Relaxed point defects in InAsSe3 (Cmc21)

Each is one defect in a periodic cell, named by the atoms that it adds and removes. Nearby atoms may have rearranged, and its site needn't be the most stable one. Unless it was free, the lattice is the bulk crystal's, which may come from another functional.

One Se vacancy (As10In10Se29), relaxed in r2SCAN+rVV10:
49
Lattice="7.7124 0 -6.596 5.7843 9.7087 0 5.7843 -9.7087 6.596" pbc="T T T"
Se 9.602 4.913 -5.345
Se 9.658 -1.692 -4.368
Se 11.692 8.19 -4.304
Se 7.718 1.452 -4.152
Se 11.699 1.469 -4.16
In 9.844 6.71 -3.204
In 11.601 -3.163 -3.082
As 13.309 2.77 -3.052
In 13.509 6.484 -3.125
As 6.29 2.949 -2.861
As 8.977 3.045 -2.824
Se 11.526 4.908 -2.059
Se 9.688 -4.783 -2.003
Se 7.711 -1.558 -0.879
Se 3.887 -1.525 -0.885
Se 5.865 1.608 -0.881
Se 9.504 1.636 -0.907
Se 13.41 1.611 -0.897
Se 11.54 -1.521 -0.845
Se 15.448 -1.522 -0.82
Se 17.368 1.607 -0.829
As 9.679 -2.881 0.133
As 17.388 -2.838 0.132
As 7.757 6.873 0.104
In 13.525 -6.545 0.176
As 13.526 -2.965 0.178
As 5.856 -2.905 0.17
In 9.599 -6.585 0.303
In 3.881 3.108 0.307
In 11.509 3.119 0.258
In 7.685 2.906 0.607
Se 7.666 -4.855 1.238
Se 5.81 4.817 1.172
Se 9.584 4.772 1.221
Se 11.6 -4.825 1.255
Se 5.769 -1.629 2.312
Se 9.541 -1.503 2.261
Se 9.482 -8.202 2.438
Se 13.512 -1.71 2.45
Se 11.542 1.488 2.524
Se 7.765 1.39 2.755
In 11.394 -2.983 3.377
As 7.755 -6.933 3.473
In 7.735 -3.124 3.491
As 9.615 2.796 3.614
Se 5.834 -4.746 4.597
Se 9.751 -4.742 4.559
Se 7.769 -8.086 5.698
Se 11.584 -1.49 5.71

One Se vacancy (As10In10Se29, charge -4), loosely relaxed in r2SCAN+rVV10:
49
Lattice="7.7124 0 -6.596 5.7843 9.7087 0 5.7843 -9.7087 6.596" pbc="T T T"
Se 9.708 4.719 -5.323
Se 9.647 -1.692 -4.272
Se 11.618 8.098 -4.276
Se 7.744 1.53 -4.158
Se 11.618 1.456 -4.124
In 9.439 6.788 -3.271
As 13.422 2.803 -3.099
As 5.684 2.923 -3.138
As 9.532 2.95 -3.117
In 13.485 6.472 -3.126
In 11.598 -3.178 -3.006
Se 9.669 -4.921 -2.07
Se 7.796 4.752 -2.072
Se 11.555 4.84 -2.061
Se 15.658 -1.524 -0.967
Se 5.759 1.608 -0.955
Se 7.626 -1.589 -0.894
Se 11.432 -1.557 -0.916
Se 13.5 1.534 -0.94
Se 9.623 1.58 -0.915
Se 17.423 1.587 -0.945
Se 3.875 -1.583 -0.805
Se 5.854 8.198 -0.81
As 9.732 -2.839 0.102
As 17.365 -2.762 0.121
In 9.647 -6.662 0.236
In 13.49 -6.462 0.223
As 5.81 -2.937 0.202
In 3.849 3.102 0.217
In 7.723 3.1 0.191
In 11.557 3.089 0.186
As 7.732 6.8 0.186
Se 7.675 -4.984 1.246
Se 11.483 -4.973 1.23
Se 5.823 4.74 1.248
Se 9.644 4.783 1.281
As 13.438 -1.606 2.065
Se 9.562 -1.598 2.221
Se 5.785 -1.675 2.359
Se 9.612 -8.295 2.497
Se 11.585 1.434 2.471
Se 7.729 1.482 2.476
In 11.686 -2.923 3.368
As 7.631 -6.908 3.494
In 7.771 -3.172 3.539
As 9.602 2.844 3.502
Se 5.859 -4.89 4.524
Se 9.819 -4.827 4.484
Se 7.671 -8.113 5.664
